Relaxed point defects in TiV2Ru2 (I4/mmm)

Each is one defect in a periodic cell, named by the atoms that it adds and removes. Nearby atoms may have rearranged, and its site needn't be the most stable one. Unless it was free, the lattice is the bulk crystal's, which may come from another functional.

One Ti vacancy (Ru24Ti11V24), relaxed in r2SCAN:
59
Lattice="9.0177 3.0059 0 4.5088 -4.5088 7.5899 4.5088 -4.5088 -7.5899" pbc="T T T"
Ru 6.007 -3.012 -6.003
Ru 9.018 -3.006 -6.034
Ru 12.028 -3 -6.003
V 4.509 -4.509 -4.603
V 7.512 -4.508 -4.54
V 10.532 -4.498 -4.548
V 7.503 -1.514 -4.548
V 10.523 -1.504 -4.54
V 9.016 -6.019 -3.05
V 9.018 -3.006 -3.054
V 9.019 0.008 -3.05
V 6.021 -6.021 -3.035
V 2.997 -2.996 -3.035
V 6.012 -3.005 -3.04
V 12.024 -3.007 -3.04
Ru 7.521 -7.522 -1.59
Ru 4.509 -4.509 -1.566
Ru 7.523 -4.511 -1.557
Ru 10.514 -4.513 -1.559
Ru 13.526 -4.52 -1.557
Ru 1.497 -1.496 -1.59
Ru 4.51 -1.492 -1.557
Ru 7.521 -1.498 -1.559
Ru 10.512 -1.501 -1.557
Ti 9.023 -6.124 0
Ti 6.028 -6.028 0
Ti 12.033 -6.027 0
Ti 15.137 -6.015 0
Ti 2.99 -2.99 0
Ti 6.011 -3.004 0
Ti 9.018 -3.006 0
Ti 12.024 -3.008 0
Ti 2.899 0.003 0
Ti 6.002 0.015 0
Ti 9.012 0.112 0
Ru 7.521 -7.522 1.59
Ru 4.509 -4.509 1.566
Ru 7.523 -4.511 1.557
Ru 10.514 -4.513 1.559
Ru 13.526 -4.52 1.557
Ru 1.497 -1.496 1.59
Ru 4.51 -1.492 1.557
Ru 7.521 -1.498 1.559
Ru 10.512 -1.501 1.557
V 6.021 -6.021 3.035
V 2.997 -2.996 3.035
V 6.012 -3.005 3.04
V 12.024 -3.007 3.04
V 9.016 -6.019 3.05
V 9.018 -3.006 3.054
V 9.019 0.008 3.05
V 7.512 -4.508 4.54
V 10.532 -4.498 4.548
V 7.503 -1.514 4.548
V 10.523 -1.504 4.54
V 4.509 -4.509 4.603
Ru 6.007 -3.012 6.003
Ru 9.018 -3.006 6.034
Ru 12.028 -3 6.003

One V vacancy (Ru24Ti12V23), relaxed in r2SCAN:
59
Lattice="9.0177 3.0059 0 4.5088 -4.5088 7.5899 4.5088 -4.5088 -7.5899" pbc="T T T"
Ti 4.518 -4.499 -7.499
Ru 6.033 -2.981 -6.029
Ru 9.027 -2.996 -6.033
Ru 12.021 -3.012 -6.029
V 7.492 -4.5 -4.564
V 10.562 -1.493 -4.564
V 10.53 -4.492 -4.542
V 7.523 -1.501 -4.542
V 5.99 -5.975 -3.088
V 9.019 -5.998 -3.058
V 3.045 -3.024 -3.088
V 5.991 -3.027 -3.094
V 9.027 -2.996 -3.068
V 12.063 -2.966 -3.094
V 9.035 0.005 -3.058
Ru 7.527 -7.509 -1.581
Ru 4.518 -4.499 -1.592
Ru 7.522 -4.502 -1.58
Ru 10.532 -4.499 -1.578
Ru 13.537 -4.501 -1.579
Ru 1.509 -1.49 -1.581
Ru 4.517 -1.492 -1.58
Ru 7.522 -1.494 -1.578
Ru 10.531 -1.491 -1.58
Ti 6.038 -6.018 0.003
Ti 9.025 -6.011 -0.003
Ti 12.014 -6.018 0.008
Ti 15.04 -6 -0.001
Ti 2.998 -2.981 0.003
Ti 6.014 -2.996 -0.017
Ti 9.027 -2.996 -0.024
Ti 12.039 -2.996 -0.017
Ti 3.014 0.007 -0.002
Ti 6.04 0.025 0.008
Ti 9.029 0.019 -0.002
Ru 7.505 -7.489 1.561
Ru 4.518 -4.499 1.572
Ru 7.522 -4.486 1.555
Ru 10.525 -4.484 1.554
Ru 13.515 -4.499 1.561
Ru 1.531 -1.51 1.561
Ru 4.538 -1.493 1.561
Ru 7.528 -1.509 1.554
Ru 10.532 -1.507 1.555
V 6.029 -6.009 3.048
V 9.029 -6.033 3.024
V 3.007 -2.99 3.048
V 6.019 -2.998 3.049
V 9.027 -2.997 3.043
V 12.035 -2.995 3.049
V 9.024 0.041 3.024
V 4.518 -4.499 4.547
V 7.529 -4.506 4.529
V 10.529 -4.503 4.532
V 7.525 -1.49 4.532
V 10.525 -1.487 4.529
Ru 6.016 -3.003 6.014
Ru 9.027 -2.996 6.02
Ru 12.038 -2.99 6.014

One Ru vacancy (Ru23Ti12V24), relaxed in r2SCAN:
59
Lattice="9.0177 3.0059 0 4.5088 -4.5088 7.5899 4.5088 -4.5088 -7.5899" pbc="T T T"
Ru 6.012 -3.004 -6.029
Ru 9.018 -3.006 -6.021
Ru 12.023 -3.007 -6.029
V 4.509 -4.509 -4.561
V 7.517 -4.512 -4.538
V 10.533 -4.502 -4.533
V 7.503 -1.51 -4.533
V 10.518 -1.5 -4.538
V 9.018 -3.006 -3.057
V 5.965 -5.961 -3.01
V 9.021 -6.013 -3.049
V 5.963 -3.056 -3.01
V 12.073 -2.956 -3.01
V 12.07 -0.051 -3.01
V 9.014 0.002 -3.049
Ru 7.512 -7.508 -1.562
Ru 7.526 -4.507 -1.574
Ru 10.531 -4.505 -1.564
Ru 13.53 -4.515 -1.574
Ru 4.505 -1.497 -1.574
Ru 7.504 -1.507 -1.564
Ru 10.509 -1.505 -1.574
Ru 10.524 1.497 -1.562
Ti 5.962 -5.961 -0.052
Ti 5.964 -3.055 -0.058
Ti 12.071 -2.956 -0.058
Ti 12.073 -0.051 -0.052
Ti 9.011 -6.008 0.004
Ti 12.024 -6 0.006
Ti 15.029 -6.002 0.003
Ti 9.018 -3.006 0.003
Ti 0 0 0
Ti 3.006 -0.01 0.003
Ti 6.011 -0.011 0.006
Ti 9.025 -0.004 0.004
Ru 7.506 -7.505 1.555
Ru 4.509 -4.509 1.602
Ru 7.513 -4.509 1.566
Ru 10.528 -4.501 1.559
Ru 13.529 -4.504 1.567
Ru 1.512 -1.513 1.555
Ru 4.507 -1.508 1.567
Ru 7.507 -1.511 1.559
Ru 10.523 -1.502 1.566
V 6.01 -3.005 3.05
V 9.018 -3.006 3.046
V 12.025 -3.007 3.05
V 6.021 -6.02 3.055
V 9.015 -6.014 3.05
V 2.997 -2.997 3.055
V 9.021 0.002 3.05
V 7.509 -4.51 4.537
V 10.521 -4.512 4.534
V 7.514 -1.5 4.534
V 10.526 -1.501 4.537
V 4.509 -4.509 4.562
Ru 6.016 -3.004 6.028
Ru 9.018 -3.006 6.023
Ru 12.02 -3.008 6.028
